Relaxed crystal structures

Pd3AgH4 (Fm-3m), relaxed in r2SCAN:
{"group": "Fm-3m", "cell": {"a": 8.574}, "sites": [["Pd", "24d", 0, 0.25, 0.25], ["Ag", "4a", 0, 0, 0], ["Ag", "4b", 0.5, 0.5, 0.5], ["H", "32f", 0.1453, 0.1453, 0.1453]]}

Pd3H2 (Immm), relaxed in r2SCAN:
{"group": "Immm", "cell": {"a": 2.863, "b": 8.578, "c": 4.039}, "sites": [["Pd", "2a", 0, 0, 0], ["Pd", "4g", 0, 0.3331, 0], ["H", "4h", 0, 0.3384, 0.5]]}

Pd4H3 (Pm-3m), relaxed in LDA:
{"group": "Pm-3m", "cell": {"a": 3.997}, "sites": [["Pd", "1a", 0, 0, 0], ["Pd", "3c", 0, 0.5, 0.5], ["H", "3d", 0.5, 0, 0]]}

Pd7H5 (Immm), relaxed in r2SCAN:
{"group": "Immm", "cell": {"a": 2.874, "b": 20.06, "c": 4.05}, "sites": [["Pd", "2a", 0, 0, 0], ["Pd", "4g", 0, 0.1427, 0], ["Pd", "4g", 0, 0.2856, 0], ["Pd", "4g", 0, 0.4284, 0], ["H", "2c", 0.5, 0.5, 0], ["H", "4h", 0, 0.2803, 0.5], ["H", "4h", 0, 0.4189, 0.5]]}
